Relaxed surfaces of ScHfN2 (R-3m)

Miller indices refer to the conventional cell with roughly a = 3.2 Å, c = 15.6 Å. A slab's termination, or an adsorbate's site, needn't be the most stable one. Unless it was free, the lattice is the bulk crystal's, which may come from another functional.

A (10-14) slab with O added as an adsorbate (8 Hf, 16 N, 1 O and 8 Sc atoms), relaxed in RPBE with the first 16 atoms held:
33
Lattice="6.4434 0 0 0 6.448 0 0 0 21.8656" pbc="T T F"
N 0 3.28 6.245
N 3.222 3.28 6.245
Sc 1.611 1.628 6.346
Sc 4.833 1.628 6.346
N 0 6.417 6.263
N 3.222 6.417 6.263
Hf 1.611 4.835 6.385
Hf 4.833 4.835 6.385
N 1.611 1.618 8.498
N 4.833 1.618 8.498
N 1.611 4.851 8.478
N 4.833 4.851 8.478
Hf 0 0.035 8.588
Hf 3.222 0.035 8.588
Sc 0 3.202 8.584
Sc 3.222 3.202 8.584
N 3.222 0.023 10.845
Hf 1.579 1.628 10.84
Hf 4.864 1.628 10.84
N 0 3.197 10.767
Sc 1.576 4.831 10.841
Sc 4.867 4.831 10.841
N 0 0.014 10.888
N 3.222 3.221 10.906
Hf 3.222 3.254 13.029
N 1.643 1.629 13.05
N 4.8 1.629 13.051
N 1.651 4.823 13.083
N 4.793 4.823 13.083
Sc 0 6.443 13.078
Sc 3.222 6.44 13.06
Hf 0 3.232 13.572
O 0.002 3.18 15.37

A (10-14) slab with O added as an adsorbate (8 Hf, 16 N, 1 O and 8 Sc atoms), relaxed in RPBE with the first 16 atoms held:
33
Lattice="6.4434 0 0 0 6.448 0 0 0 21.8656" pbc="T T F"
N 0 3.28 6.245
N 3.222 3.28 6.245
Sc 1.611 1.628 6.346
Sc 4.833 1.628 6.346
N 0 6.417 6.263
N 3.222 6.417 6.263
Hf 1.611 4.835 6.385
Hf 4.833 4.835 6.385
N 1.611 1.618 8.498
N 4.833 1.618 8.498
N 1.611 4.851 8.478
N 4.833 4.851 8.478
Hf 0 0.035 8.588
Hf 3.222 0.035 8.588
Sc 0 3.202 8.584
Sc 3.222 3.202 8.584
N 0.018 0.014 10.829
N 3.203 0.014 10.829
Hf 4.833 1.635 10.819
Sc 4.833 4.821 10.811
Hf 1.611 1.644 10.852
N 0.001 3.206 10.924
N 3.221 3.206 10.924
Sc 1.611 4.803 10.852
N 4.833 1.473 12.916
N 4.833 4.948 12.902
Sc 3.24 6.427 12.997
Sc 6.425 6.427 12.997
N 1.611 1.675 13.131
N 1.611 4.758 13.189
Hf 3.323 3.232 13.307
Hf 6.342 3.232 13.307
O 4.833 3.217 14.712

A (10-14) slab (8 Hf, 16 N and 8 Sc atoms), relaxed in RPBE with the first 16 atoms held:
32
Lattice="6.4434 0 0 0 6.448 0 0 0 21.8656" pbc="T T F"
N 0 3.28 6.245
N 3.222 3.28 6.245
Sc 1.611 1.628 6.346
Sc 4.833 1.628 6.346
N 0 6.417 6.263
N 3.222 6.417 6.263
Hf 1.611 4.835 6.385
Hf 4.833 4.835 6.385
N 1.611 1.618 8.498
N 4.833 1.618 8.498
N 1.611 4.851 8.478
N 4.833 4.851 8.478
Hf 0 0.035 8.588
Hf 3.222 0.035 8.588
Sc 0 3.202 8.584
Sc 3.222 3.202 8.584
Hf 1.611 1.584 10.779
Hf 4.832 1.584 10.779
Sc 1.611 4.866 10.782
Sc 4.833 4.866 10.782
N 0 0.002 10.869
N 3.222 0.002 10.869
N 0 3.216 10.889
N 3.222 3.217 10.889
Hf 0 3.233 12.98
Hf 3.222 3.233 12.98
Sc 0 6.44 13.02
Sc 3.222 6.44 13.02
N 1.611 1.652 13.103
N 4.832 1.652 13.103
N 1.611 4.788 13.121
N 4.833 4.788 13.121
